Relaxed structures from a DFT study of an adlayer of acac on Co/Si-terminated CoSi2(110)

They can include metastable forms and reference structures, such as a clean host or a free molecule. Learned potentials proposed many of the starting structures, and made any amorphous part.

A slab (C20Co30H28O8Si60), relaxed in rev-vdW-DF2 with the first 54 atoms held:
146
Lattice="11.3475 0 0 -3.7825 10.6985 0 0 0 30" pbc="T T F"
Co 0 0 6
Si 6.935 0.446 6
Si 9.456 1.337 6
Co 5.043 1.783 6
Si 0.63 2.229 6
Si 3.152 3.12 6
Co -1.261 3.566 6
Si 5.674 4.012 6
Si 8.195 4.904 6
Co 3.783 5.349 6
Si -0.63 5.795 6
Si 1.891 6.687 6
Co -2.522 7.132 6
Si 4.413 7.578 6
Si 6.935 8.47 6
Co 2.522 8.915 6
Si -1.891 9.361 6
Si 0.63 10.253 6
Si 1.261 0.446 7.891
Co 8.195 0.892 7.891
Si 3.783 1.337 7.891
Si 6.304 2.229 7.891
Co 1.891 2.675 7.891
Si 8.826 3.12 7.891
Si 0 4.012 7.891
Co 6.935 4.458 7.891
Si 2.522 4.904 7.891
Si 5.043 5.795 7.891
Co 0.63 6.241 7.891
Si 7.565 6.687 7.891
Si -1.261 7.578 7.891
Co 5.674 8.024 7.891
Si 1.261 8.47 7.891
Si 3.782 9.361 7.891
Co -0.63 9.807 7.891
Si 6.304 10.253 7.891
Co 0 0 9.783
Si 6.935 0.446 9.783
Si 9.456 1.337 9.783
Co 5.043 1.783 9.783
Si 0.63 2.229 9.783
Si 3.152 3.12 9.783
Co -1.261 3.566 9.783
Si 5.674 4.012 9.783
Si 8.195 4.904 9.783
Co 3.783 5.349 9.783
Si -0.63 5.795 9.783
Si 1.891 6.687 9.783
Co -2.522 7.132 9.783
Si 4.413 7.578 9.783
Si 6.935 8.47 9.783
Co 2.522 8.915 9.783
Si -1.891 9.361 9.783
Si 0.63 10.253 9.783
Si 2.454 4.893 11.539
Si 1.341 0.469 11.574
Si 8.756 3.124 11.581
Si 0.033 4.018 11.622
Si 7.495 6.652 11.613
Si 3.796 9.377 11.615
Si 6.295 10.223 11.636
Si 3.849 1.355 11.715
Si 6.274 2.241 11.671
Si 4.984 5.788 11.667
Si -1.253 7.59 11.658
Si 1.308 8.445 11.659
Co 8.224 0.897 11.756
Co 1.957 2.675 11.758
Co 6.867 4.45 11.751
Co 0.637 6.261 11.761
Co 5.641 8.017 11.766
Co -0.623 9.807 11.781
Co 10.013 3.524 13.319
Co 0.121 0.017 13.362
Si 0.545 2.241 13.438
Co 3.451 5.248 13.413
Si -0.79 5.731 13.422
Co 8.688 7.025 13.441
Si 0.834 10.233 13.366
Si 6.934 0.483 13.467
Si 9.623 1.33 13.49
Si 5.447 4.087 13.504
Si 4.306 7.358 13.52
Si 6.97 8.574 13.529
Co 2.624 8.948 13.498
Si 8.206 4.792 13.554
Si -1.977 9.204 13.573
Co 5.144 1.754 13.677
Si 3.217 2.996 13.66
Si 1.825 6.867 13.679
H 3.148 0.544 14.841
O 3.613 10.18 14.911
O 0.823 2.817 15.011
O 5.885 4.658 15.037
C 2.277 4.87 15.01
O -0.18 5.492 14.986
C 7.464 6.594 15.044
O 5.044 7.296 15.054
O 9.429 1.227 15.205
C 7.219 5.099 15.222
C 6.405 7.703 15.187
C 2.119 3.362 15.278
C 1.162 5.899 15.268
O -1.686 9.046 15.358
H 3.141 5.195 15.632
O 5.175 1.733 15.659
H 8.345 6.87 15.658
C 3.481 0.156 15.812
C -0.971 9.725 16.234
C 3.602 10.218 16.24
C 4.493 0.967 16.406
H 1.91 8.952 16.426
C 9.119 1.262 16.462
H 7.641 3.434 16.513
C 7.752 4.529 16.522
C 6.564 8.445 16.506
H 5.915 9.327 16.537
H 3.481 8.16 16.582
H 7.602 8.776 16.638
C 2.421 3.067 16.739
H 8.813 4.788 16.66
C 1.129 6.412 16.696
H 0.538 7.333 16.758
H -1.028 2.986 16.857
C 2.915 9.067 16.861
C 8.09 0.463 16.973
H 2.256 2.005 16.963
H 3.447 3.357 17.005
H 2.133 6.591 17.099
C 10.041 2.04 17.343
H 0.634 5.652 17.326
H 6.295 7.774 17.342
H 1.724 3.653 17.362
H 7.17 4.931 17.372
H -0.366 1.473 17.465
H -1.396 8.149 17.621
C -1.026 9.182 17.631
C 4.777 1.027 17.884
H 2.872 9.138 17.956
H 7.967 0.443 18.056
H 5.472 1.853 18.076
H -0.05 9.212 18.131
H 5.232 0.094 18.243
H -1.722 9.793 18.232
H 9.601 2.223 18.332
H 3.85 1.181 18.456

A slab (C20Co30H28O8Si60), relaxed in rev-vdW-DF2 with the first 54 atoms held:
146
Lattice="11.3475 0 0 -3.7825 10.6985 0 0 0 30" pbc="T T F"
Co 0 0 6
Si 6.935 0.446 6
Si 9.456 1.337 6
Co 5.043 1.783 6
Si 0.63 2.229 6
Si 3.152 3.12 6
Co -1.261 3.566 6
Si 5.674 4.012 6
Si 8.195 4.904 6
Co 3.783 5.349 6
Si -0.63 5.795 6
Si 1.891 6.687 6
Co -2.522 7.132 6
Si 4.413 7.578 6
Si 6.935 8.47 6
Co 2.522 8.915 6
Si -1.891 9.361 6
Si 0.63 10.253 6
Si 1.261 0.446 7.891
Co 8.195 0.892 7.891
Si 3.783 1.337 7.891
Si 6.304 2.229 7.891
Co 1.891 2.675 7.891
Si 8.826 3.12 7.891
Si 0 4.012 7.891
Co 6.935 4.458 7.891
Si 2.522 4.904 7.891
Si 5.043 5.795 7.891
Co 0.63 6.241 7.891
Si 7.565 6.687 7.891
Si -1.261 7.578 7.891
Co 5.674 8.024 7.891
Si 1.261 8.47 7.891
Si 3.782 9.361 7.891
Co -0.63 9.807 7.891
Si 6.304 10.253 7.891
Co 0 0 9.783
Si 6.935 0.446 9.783
Si 9.456 1.337 9.783
Co 5.043 1.783 9.783
Si 0.63 2.229 9.783
Si 3.152 3.12 9.783
Co -1.261 3.566 9.783
Si 5.674 4.012 9.783
Si 8.195 4.904 9.783
Co 3.783 5.349 9.783
Si -0.63 5.795 9.783
Si 1.891 6.687 9.783
Co -2.522 7.132 9.783
Si 4.413 7.578 9.783
Si 6.935 8.47 9.783
Co 2.522 8.915 9.783
Si -1.891 9.361 9.783
Si 0.63 10.253 9.783
Si 1.33 0.434 11.527
Si 8.817 3.072 11.616
Si 2.469 4.876 11.598
Si 5.077 5.819 11.605
Si 7.52 6.675 11.553
Si 3.846 9.372 11.601
Si 3.828 1.332 11.716
Si 6.234 2.216 11.749
Co 1.852 2.621 11.748
Si -0.032 3.999 11.706
Co 6.917 4.424 11.694
Si -1.276 7.613 11.668
Si 1.266 8.487 11.665
Si 6.363 10.293 11.682
Co 8.163 0.888 11.784
Co 0.598 6.242 11.763
Co 5.735 8.062 11.772
Co -0.593 9.825 11.821
Si 8.322 4.926 13.264
Co 0.249 0.143 13.385
Si 3.231 3.245 13.374
Co 3.788 5.373 13.358
Si 2.08 6.823 13.353
Co 8.671 7.096 13.42
Si 9.592 1.298 13.485
Si -0.749 5.801 13.507
Co 2.704 8.988 13.45
Si -1.928 9.23 13.529
Si 6.832 0.546 13.629
Co 10.039 3.516 13.609
Si 5.675 4.104 13.581
Si 4.452 7.49 13.551
Si 7.007 8.715 13.578
Co 4.922 1.842 13.704
Si 0.604 2.457 13.691
Si 0.769 10.217 13.668
O 1.99 3.296 14.748
O 9.203 0.74 15.035
O 0.794 1.116 15.01
C 8.725 4.034 15.139
O 6.369 4.624 15.073
C 7.686 5.172 15.099
O 6.291 8.781 15.12
O -1.394 9.313 15.117
C 3.877 9.463 15.062
O -0.631 5.539 15.23
C 4.931 8.357 15.225
C 7.888 0.262 15.271
H 0.612 7.521 15.258
C 0.005 9.634 15.43
C -1.235 4.284 15.514
O 4.669 1.975 15.596
H 8.303 3.121 15.572
H 3.021 9.202 15.703
C 0.553 8.322 16.006
C 2.161 3.326 16.104
H 7.226 7.044 16.118
H 3.757 4.745 16.167
C 7.853 6.158 16.237
C 1.052 1.149 16.297
H 2.123 5.432 16.304
H 8.898 6.488 16.314
H 5.265 6.64 16.532
C 4.715 7.588 16.523
H 1.546 8.451 16.459
C 4.342 1.196 16.597
C 2.758 4.582 16.613
C 0.068 10.62 16.551
C 7.473 0.727 16.652
H 7.34 1.818 16.695
H 3.647 7.359 16.652
H -2.945 9.774 16.724
C 1.685 2.28 16.846
H -0.14 7.986 16.797
C -0.916 3.834 16.919
H 10.745 0.053 17.011
H 6.533 0.254 16.958
H 10.248 2.758 17.043
C 0.497 0.044 17.117
H 0.107 4.075 17.21
H 7.572 5.649 17.18
H 8.262 0.437 17.371
H 5.042 8.206 17.379
H -0.172 10.181 17.529
H 9.752 4.373 17.604
H 2.848 4.574 17.707
C 4.559 1.846 17.95
H 1.792 2.321 17.929
H 4.253 2.899 17.928
H 0.783 0.148 18.171
H 5.629 1.838 18.202
H 4.017 1.319 18.747

A slab (C20Co30H28O8Si60), relaxed in rev-vdW-DF2 with the first 54 atoms held:
146
Lattice="11.3475 0 0 -3.7825 10.6985 0 0 0 30" pbc="T T F"
Co 0 0 6
Si 6.935 0.446 6
Si 9.456 1.337 6
Co 5.043 1.783 6
Si 0.63 2.229 6
Si 3.152 3.12 6
Co -1.261 3.566 6
Si 5.674 4.012 6
Si 8.195 4.904 6
Co 3.783 5.349 6
Si -0.63 5.795 6
Si 1.891 6.687 6
Co -2.522 7.132 6
Si 4.413 7.578 6
Si 6.935 8.47 6
Co 2.522 8.915 6
Si -1.891 9.361 6
Si 0.63 10.253 6
Si 1.261 0.446 7.891
Co 8.195 0.892 7.891
Si 3.783 1.337 7.891
Si 6.304 2.229 7.891
Co 1.891 2.675 7.891
Si 8.826 3.12 7.891
Si 0 4.012 7.891
Co 6.935 4.458 7.891
Si 2.522 4.904 7.891
Si 5.043 5.795 7.891
Co 0.63 6.241 7.891
Si 7.565 6.687 7.891
Si -1.261 7.578 7.891
Co 5.674 8.024 7.891
Si 1.261 8.47 7.891
Si 3.782 9.361 7.891
Co -0.63 9.807 7.891
Si 6.304 10.253 7.891
Co 0 0 9.783
Si 6.935 0.446 9.783
Si 9.456 1.337 9.783
Co 5.043 1.783 9.783
Si 0.63 2.229 9.783
Si 3.152 3.12 9.783
Co -1.261 3.566 9.783
Si 5.674 4.012 9.783
Si 8.195 4.904 9.783
Co 3.783 5.349 9.783
Si -0.63 5.795 9.783
Si 1.891 6.687 9.783
Co -2.522 7.132 9.783
Si 4.413 7.578 9.783
Si 6.935 8.47 9.783
Co 2.522 8.915 9.783
Si -1.891 9.361 9.783
Si 0.63 10.253 9.783
Si 2.458 4.899 11.55
Si 1.287 0.464 11.621
Si 6.347 2.22 11.632
Si 8.77 3.108 11.618
Si -0.039 4.021 11.642
Si -1.27 7.593 11.623
Si 1.249 8.486 11.613
Si 3.797 9.291 11.644
Si 3.819 1.365 11.674
Co 6.887 4.482 11.738
Si 4.977 5.798 11.723
Co 0.582 6.248 11.661
Si 7.574 6.681 11.678
Co -0.628 9.842 11.695
Si 6.405 10.262 11.747
Co 8.248 0.828 11.799
Co 1.942 2.707 11.818
Co 5.702 8.03 11.772
Si 1.939 6.737 13.286
Si 6.854 0.293 13.403
Co 9.975 3.452 13.435
Si 0.7 10.23 13.439
Co 5.089 1.807 13.525
Si 0.571 2.364 13.468
Si 5.493 4.092 13.508
Si 8.286 4.876 13.519
Co 3.481 5.241 13.542
Si -0.693 5.716 13.53
Co -2.502 7.087 13.525
Si 4.395 7.453 13.54
Si 7.072 8.583 13.532
Co 2.533 8.836 13.549
Si -1.869 9.183 13.454
Si 9.604 1.241 13.581
Co 0.292 0.126 13.661
Si 3.276 2.971 13.687
O 0.225 3.461 14.792
O 6.47 1.16 14.908
C 1.866 5.453 14.928
O 6.043 4.597 15.026
C 0.421 4.908 14.988
O 5.166 7.261 15.034
C 7.593 6.558 15.109
O 9.087 0.606 15.152
C 6.525 7.668 15.183
O 2.763 3.209 15.328
C 7.346 5.061 15.252
C 5.15 1.116 15.399
C 2.991 4.598 15.388
C 0.618 10.463 15.372
O 0.835 0.495 15.523
O 2.199 8.707 15.535
H 1.879 6.357 15.567
H 8.412 6.823 15.798
H -0.391 10.671 15.762
C 1.3 9.375 16.104
C 9.277 0.774 16.445
H 8.063 3.391 16.448
C -0.067 5.155 16.411
C 6.647 8.384 16.519
C 0.449 0.965 16.638
H 5.647 2.798 16.617
C 7.817 4.458 16.564
H -0.979 4.579 16.58
H -0.275 6.225 16.576
H 7.64 8.842 16.639
H 5.885 9.165 16.595
C 5.026 1.898 16.674
C 3.661 5.037 16.668
H 3.788 6.127 16.677
H 3.988 2.2 16.824
H 4.643 4.582 16.798
H 3.758 10.323 16.895
H 8.682 4.984 16.974
C 10.457 1.108 17.076
H 0.686 4.822 17.145
H 7.376 1.356 17.23
C 8.066 0.506 17.287
H 1.989 2.264 17.28
H 6.999 4.559 17.3
H 6.484 7.66 17.337
H 5.341 1.295 17.544
H 3.012 4.739 17.515
H -0.143 8.767 17.547
C 0.927 9.034 17.514
H 2.314 0.557 17.635
C 1.528 1.325 17.625
H 1.531 8.197 17.89
H 10.35 1.311 18.142
H 1.049 9.909 18.172
H 8.341 0.336 18.336
H 1.138 1.464 18.641

A slab (C20Co30H28O8Si60), relaxed in rev-vdW-DF2 with the first 54 atoms held:
146
Lattice="11.3475 0 0 -3.7825 10.6985 0 0 0 30" pbc="T T F"
Co 0 0 6
Si 6.935 0.446 6
Si 9.456 1.337 6
Co 5.043 1.783 6
Si 0.63 2.229 6
Si 3.152 3.12 6
Co -1.261 3.566 6
Si 5.674 4.012 6
Si 8.195 4.904 6
Co 3.783 5.349 6
Si -0.63 5.795 6
Si 1.891 6.687 6
Co -2.522 7.132 6
Si 4.413 7.578 6
Si 6.935 8.47 6
Co 2.522 8.915 6
Si -1.891 9.361 6
Si 0.63 10.253 6
Si 1.261 0.446 7.891
Co 8.195 0.892 7.891
Si 3.783 1.337 7.891
Si 6.304 2.229 7.891
Co 1.891 2.675 7.891
Si 8.826 3.12 7.891
Si 0 4.012 7.891
Co 6.935 4.458 7.891
Si 2.522 4.904 7.891
Si 5.043 5.795 7.891
Co 0.63 6.241 7.891
Si 7.565 6.687 7.891
Si -1.261 7.578 7.891
Co 5.674 8.024 7.891
Si 1.261 8.47 7.891
Si 3.782 9.361 7.891
Co -0.63 9.807 7.891
Si 6.304 10.253 7.891
Co 0 0 9.783
Si 6.935 0.446 9.783
Si 9.456 1.337 9.783
Co 5.043 1.783 9.783
Si 0.63 2.229 9.783
Si 3.152 3.12 9.783
Co -1.261 3.566 9.783
Si 5.674 4.012 9.783
Si 8.195 4.904 9.783
Co 3.783 5.349 9.783
Si -0.63 5.795 9.783
Si 1.891 6.687 9.783
Co -2.522 7.132 9.783
Si 4.413 7.578 9.783
Si 6.935 8.47 9.783
Co 2.522 8.915 9.783
Si -1.891 9.361 9.783
Si 0.63 10.253 9.783
Si 2.457 4.878 11.546
Si 1.359 0.44 11.561
Si 8.773 3.106 11.602
Si 0.022 4.016 11.633
Si 7.529 6.676 11.643
Si -1.223 7.604 11.633
Si 6.269 10.25 11.639
Si 3.822 1.376 11.716
Si 6.257 2.236 11.691
Co 6.899 4.451 11.714
Si 5 5.781 11.663
Si 1.334 8.48 11.718
Si 3.784 9.341 11.666
Co -0.562 9.814 11.666
Co 8.148 0.892 11.781
Co 1.934 2.671 11.759
Co 0.657 6.274 11.751
Co 5.632 8.009 11.76
Si 0.548 2.167 13.435
Co 10.03 3.485 13.371
Si 8.291 4.872 13.443
Co 3.477 5.218 13.414
Si -0.74 5.721 13.443
Si -1.92 9.288 13.439
Si 0.743 10.276 13.406
Co -3.642 10.684 13.353
Si 6.858 0.464 13.519
Si 9.592 1.269 13.491
Si 5.469 4.097 13.464
Co 8.789 7.126 13.473
Si 4.344 7.35 13.537
Si 6.98 8.56 13.501
Si 1.892 6.854 13.597
Co 5.014 1.817 13.701
Si 3.153 2.956 13.735
Co 2.693 9.016 13.685
O -0.338 9.757 14.712
O 0.679 2.968 14.918
O 9.01 0.447 14.954
O 6.516 1.378 14.977
O 6.02 4.692 14.951
C 2.273 4.91 15.007
O -0.142 5.648 15.032
C 7.553 6.622 14.993
O 5.115 7.212 15.038
C 7.351 5.131 15.125
C 1.222 6.016 15.225
C 6.453 7.676 15.165
C 1.997 3.423 15.263
H 3.144 5.179 15.643
H 8.437 6.918 15.601
C 5.251 1.434 15.694
O 3.111 9.217 15.678
C -0.112 10.077 16.025
C 8.991 0.733 16.241
H 10.061 2.594 16.171
H 7.959 3.446 16.321
C 4.6 0.282 16.392
H 5.519 3.503 16.399
C 7.984 4.541 16.373
H 9.032 4.867 16.453
C 6.619 8.348 16.517
H -0.331 1.208 16.649
C 1.354 6.67 16.572
H 0.777 7.601 16.605
H 7.622 8.78 16.619
C 2.185 3.034 16.72
H -1.197 8.34 16.713
H 5.882 9.14 16.655
C 10.02 1.67 16.766
H 2.287 1.942 16.834
C 5.434 2.488 16.783
H 2.405 6.907 16.769
C 3.421 9.707 16.799
H -2.033 9.897 16.899
C -1.049 9.4 16.967
C 8.109 0.087 17.077
H 3.059 3.525 17.158
H 6.358 2.234 17.333
H 1.292 3.365 17.277
H 7.438 4.868 17.276
H 6.481 7.595 17.315
H 0.982 5.988 17.359
H 4.683 0.355 17.483
H 4.61 2.437 17.497
H 9.85 1.908 17.823
H 1.83 8.757 17.935
H -0.698 9.486 18.003
H 8.206 0.346 18.131
C 2.87 9.064 18.062
H 3.464 8.164 18.292
H 2.949 9.745 18.919

A slab (C25Co30H35O10Si60), relaxed in rev-vdW-DF2 with the first 54 atoms held:
160
Lattice="11.3475 0 0 -3.7825 10.6985 0 0 0 30" pbc="T T F"
Co 0 0 6
Si 6.935 0.446 6
Si 9.456 1.337 6
Co 5.043 1.783 6
Si 0.63 2.229 6
Si 3.152 3.12 6
Co -1.261 3.566 6
Si 5.674 4.012 6
Si 8.195 4.904 6
Co 3.783 5.349 6
Si -0.63 5.795 6
Si 1.891 6.687 6
Co -2.522 7.132 6
Si 4.413 7.578 6
Si 6.935 8.47 6
Co 2.522 8.915 6
Si -1.891 9.361 6
Si 0.63 10.253 6
Si 1.261 0.446 7.891
Co 8.195 0.892 7.891
Si 3.783 1.337 7.891
Si 6.304 2.229 7.891
Co 1.891 2.675 7.891
Si 8.826 3.12 7.891
Si 0 4.012 7.891
Co 6.935 4.458 7.891
Si 2.522 4.904 7.891
Si 5.043 5.795 7.891
Co 0.63 6.241 7.891
Si 7.565 6.687 7.891
Si -1.261 7.578 7.891
Co 5.674 8.024 7.891
Si 1.261 8.47 7.891
Si 3.782 9.361 7.891
Co -0.63 9.807 7.891
Si 6.304 10.253 7.891
Co 0 0 9.783
Si 6.935 0.446 9.783
Si 9.456 1.337 9.783
Co 5.043 1.783 9.783
Si 0.63 2.229 9.783
Si 3.152 3.12 9.783
Co -1.261 3.566 9.783
Si 5.674 4.012 9.783
Si 8.195 4.904 9.783
Co 3.783 5.349 9.783
Si -0.63 5.795 9.783
Si 1.891 6.687 9.783
Co -2.522 7.132 9.783
Si 4.413 7.578 9.783
Si 6.935 8.47 9.783
Co 2.522 8.915 9.783
Si -1.891 9.361 9.783
Si 0.63 10.253 9.783
Si 3.782 1.328 11.649
Si 0.045 4.068 11.594
Si 2.486 4.908 11.615
Si 5.041 5.816 11.63
Co 0.638 6.264 11.574
Si 7.545 6.669 11.629
Si -1.22 7.571 11.619
Si 1.223 0.414 11.72
Si 6.271 2.233 11.686
Si 8.826 3.111 11.666
Co 5.645 8.027 11.73
Si 1.288 8.459 11.686
Si 3.749 9.329 11.719
Co -0.652 9.809 11.707
Si 6.319 10.243 11.691
Co 8.216 0.882 11.767
Co 1.882 2.644 11.766
Co 6.946 4.44 11.768
Si 6.807 0.411 13.373
Co -1.159 3.629 13.39
Si 5.509 4.069 13.413
Co 3.717 5.404 13.417
Co -2.469 7.113 13.408
Si 7.076 8.411 13.413
Si 0.664 10.252 13.401
Si 0.534 2.158 13.487
Si 3.244 3.169 13.453
Si -0.571 5.825 13.545
Si 1.811 6.678 13.508
Si -1.906 9.28 13.543
Si 9.547 1.432 13.589
Co 4.994 1.723 13.617
Si 8.329 4.934 13.588
Si 4.351 7.536 13.568
Co 7.528 10.607 13.627
Co 2.446 8.914 13.668
H 4.559 10.142 14.836
H 6.902 2.833 14.869
H 2.252 1.313 14.988
O 2.794 3.713 15.138
O 5.291 7.83 15.06
O -1.088 9.628 15.08
O 9.225 1.732 15.359
C 1.4 1.888 15.411
O 8.102 4.952 15.377
O 4.839 1.738 15.604
O -3.721 10.689 15.607
H -1.674 7.151 15.731
O 2.479 8.942 15.66
C 1.766 3.214 15.775
C 6.529 3.299 15.789
C 4.172 10.533 15.784
H 0.742 5.028 16.023
C 0.585 0.968 16.199
C 8.529 1.01 16.217
C 7.266 4.39 16.217
H 3.669 6.191 16.205
C -0.983 9.064 16.302
C 5.444 2.576 16.352
C 5.271 7.547 16.372
C 3.184 9.701 16.389
H 7.305 8.143 16.502
C 1.013 4.144 16.634
C -1.367 7.784 16.573
H 0.4 10.611 16.698
C 4.352 6.682 16.909
H 0.09 3.721 17.04
H 6.165 9.361 17.032
C 6.37 8.281 17.07
C -0.316 9.998 17.26
H 1.661 4.527 17.443
H 7.385 6.075 17.504
C 8.445 1.576 17.603
H 8.894 2.576 17.621
C 7.246 4.994 17.577
C 0.443 1.103 17.687
C 4.894 2.734 17.739
H -1.044 10.687 17.712
H 4.286 3.655 17.799
H -0.346 1.829 17.927
O -1.218 5.85 17.883
C -1.285 7.086 17.851
C 2.93 9.675 17.872
H 7.41 1.647 17.955
H 4.233 1.887 17.96
H 0.173 0.134 18.129
H 1.363 1.493 18.145
H 6.323 4.766 18.116
H 6.528 7.968 18.104
H 2.391 8.753 18.125
H 0.194 9.466 18.065
H 8.111 4.62 18.15
H 2.315 10.537 18.176
H 8.981 0.928 18.314
C 4.112 6.327 18.291
H 3.868 9.725 18.439
H 5.671 2.804 18.512
O 3.298 5.419 18.56
H -1.839 8.816 19.109
C -1.37 7.826 19.181
H 4.874 8.087 19.384
C 4.786 6.998 19.481
H 5.801 6.593 19.625
H -0.362 7.947 19.611
H -1.939 7.192 19.875
H 4.196 6.754 20.372

A slab (C25Co30H35O10Si60), relaxed in rev-vdW-DF2 with the first 54 atoms held:
160
Lattice="11.3475 0 0 -3.7825 10.6985 0 0 0 30" pbc="T T F"
Co 0 0 6
Si 6.935 0.446 6
Si 9.456 1.337 6
Co 5.043 1.783 6
Si 0.63 2.229 6
Si 3.152 3.12 6
Co -1.261 3.566 6
Si 5.674 4.012 6
Si 8.195 4.904 6
Co 3.783 5.349 6
Si -0.63 5.795 6
Si 1.891 6.687 6
Co -2.522 7.132 6
Si 4.413 7.578 6
Si 6.935 8.47 6
Co 2.522 8.915 6
Si -1.891 9.361 6
Si 0.63 10.253 6
Si 1.261 0.446 7.891
Co 8.195 0.892 7.891
Si 3.783 1.337 7.891
Si 6.304 2.229 7.891
Co 1.891 2.675 7.891
Si 8.826 3.12 7.891
Si 0 4.012 7.891
Co 6.935 4.458 7.891
Si 2.522 4.904 7.891
Si 5.043 5.795 7.891
Co 0.63 6.241 7.891
Si 7.565 6.687 7.891
Si -1.261 7.578 7.891
Co 5.674 8.024 7.891
Si 1.261 8.47 7.891
Si 3.782 9.361 7.891
Co -0.63 9.807 7.891
Si 6.304 10.253 7.891
Co 0 0 9.783
Si 6.935 0.446 9.783
Si 9.456 1.337 9.783
Co 5.043 1.783 9.783
Si 0.63 2.229 9.783
Si 3.152 3.12 9.783
Co -1.261 3.566 9.783
Si 5.674 4.012 9.783
Si 8.195 4.904 9.783
Co 3.783 5.349 9.783
Si -0.63 5.795 9.783
Si 1.891 6.687 9.783
Co -2.522 7.132 9.783
Si 4.413 7.578 9.783
Si 6.935 8.47 9.783
Co 2.522 8.915 9.783
Si -1.891 9.361 9.783
Si 0.63 10.253 9.783
Co 8.238 0.894 11.57
Si 3.718 1.312 11.571
Si 2.474 4.886 11.579
Si 7.513 6.655 11.637
Si 1.203 8.45 11.584
Co -0.619 9.813 11.627
Si 1.218 0.412 11.712
Si 6.313 2.133 11.669
Si 8.834 3.087 11.67
Si -0.072 4.014 11.71
Si 5.017 5.788 11.707
Si -1.293 7.589 11.666
Co 5.585 8.007 11.737
Si 3.744 9.412 11.679
Si 6.304 10.274 11.675
Co 1.895 2.692 11.824
Co 6.854 4.396 11.799
Co 0.653 6.224 11.781
Co 4.957 1.257 13.431
Si 0.424 2.184 13.37
Co 3.622 5.276 13.4
Si -0.78 5.812 13.428
Si 6.971 8.542 13.354
Co 2.199 9.197 13.442
Si -1.928 9.344 13.441
Si 7.071 0.476 13.52
Si 9.339 1.286 13.546
Si 5.486 3.709 13.476
Si 8.215 4.886 13.454
Co 8.751 7.191 13.534
Si 4.136 7.625 13.489
Si 3.303 2.86 13.718
Co 9.982 3.535 13.687
Co 7.496 10.682 13.672
Si 1.838 6.946 13.756
Si 0.239 9.999 14.26
H 1.895 1.166 14.907
H 0.709 4.58 14.891
O 7.86 5.965 14.888
O 6.102 4.065 15.043
O 5.013 7.867 14.962
O 3.155 3.182 15.488
O 1.8 6.746 15.552
O 9.988 3.436 15.704
O 7.549 10.621 15.697
C 1.663 1.48 15.931
C 0.448 4.883 15.91
O -0.273 9.758 15.911
H 4.26 9.973 16.124
C 7.796 5.943 16.212
C 6.514 3.852 16.262
C 4.817 7.951 16.301
C 2.433 2.529 16.385
H 4.572 5.881 16.396
C 1.118 5.989 16.391
C 0.639 0.682 16.484
H 5.251 2.154 16.549
C -0.625 4.137 16.47
H 7.848 8.046 16.514
H -1.922 7.277 16.553
H 5.923 9.736 16.593
H 2.079 10.69 16.606
H 7.001 1.842 16.651
H 2.147 8.94 16.689
C 4.905 9.357 16.773
C 6.202 2.559 16.921
C 7.244 4.865 16.889
C 8.375 7.142 16.871
C 4.656 6.791 16.999
C 0.252 9.751 17.14
C 1.736 9.829 17.196
C 2.634 2.976 17.794
H 3.234 3.894 17.839
C 1.133 6.472 17.807
H -1.685 9.502 17.838
H 4.626 9.498 17.819
C 0.204 0.691 17.924
C -1.006 4.157 17.928
H 10.627 1.288 18.009
H 6.178 2.665 18.014
H 7.355 4.823 17.972
H 0.269 7.131 18.005
H 2.043 7.062 17.965
H 8.309 7.09 17.966
H 9.506 3.465 18.085
H -1.318 5.166 18.237
C -0.649 9.611 18.163
H 2.138 9.895 18.21
H 7.529 10.368 18.248
H 1.682 3.133 18.315
H 3.171 2.186 18.351
C 4.676 6.535 18.43
H 1.117 5.647 18.527
H 0.961 1.095 18.603
H -0.17 3.87 18.58
O 4.552 5.366 18.831
H 5.804 8.215 19.246
C 4.898 7.628 19.459
H 4.05 8.331 19.484
C -0.511 9.518 19.605
H 1.512 8.871 20.061
H 1.309 10.638 20.053
O -1.525 9.29 20.283
C 0.82 9.688 20.319
H 4.992 7.157 20.444
H 0.635 9.665 21.399
